Relaxed crystal structures

Sr3Se2S (Cc), relaxed in r2SCAN+rVV10:
{"group": "Cc", "cell": {"a": 8.319, "b": 14.483, "c": 8.307, "beta": 109.01}, "sites": [["Sr", "4a", 0, 0.0776, 0], ["Sr", "4a", 0.0023, 0.2446, 0.5129], ["Sr", "4a", 0.0148, 0.4156, 0.0136], ["Se", "4a", 0.38, 0.0835, 0.1339], ["Se", "4a", 0.3811, 0.2532, 0.6333], ["S", "4a", 0.38, 0.4183, 0.1333]]}

Ca3Te2S (C2/c), relaxed in r2SCAN+rVV10:
{"group": "C2/c", "cell": {"a": 7.545, "b": 13.03, "c": 7.474, "beta": 109.27}, "sites": [["Ca", "4c", 0.25, 0.25, 0], ["Ca", "8f", 0.2235, 0.0753, 0.501], ["Te", "4e", 0, 0.254, 0.25], ["Te", "4e", 0, 0.5832, 0.25], ["S", "4e", 0, 0.9181, 0.25]]}

Mg3Te2S (Cc), relaxed in r2SCAN+rVV10:
{"group": "Cc", "cell": {"a": 7.546, "b": 13.109, "c": 7.512, "beta": 109.1}, "sites": [["Mg", "4a", 0, 0.0678, 0], ["Mg", "4a", 0.0094, 0.2328, 0.5374], ["Mg", "4a", 0.0477, 0.4155, 0.0371], ["Te", "4a", 0.3907, 0.0846, 0.1479], ["Te", "4a", 0.3947, 0.2566, 0.6482], ["S", "4a", 0.3933, 0.4222, 0.1493]]}

Ca3Se2S (Cc), relaxed in r2SCAN+rVV10:
{"group": "Cc", "cell": {"a": 7.88, "b": 13.681, "c": 7.869, "beta": 109.22}, "sites": [["Ca", "4a", 0, 0.0774, 0], ["Ca", "4a", 0.0026, 0.2442, 0.5134], ["Ca", "4a", 0.0158, 0.4157, 0.014], ["Se", "4a", 0.3802, 0.0836, 0.1341], ["Se", "4a", 0.3815, 0.2532, 0.6336], ["S", "4a", 0.3805, 0.4184, 0.1338]]}
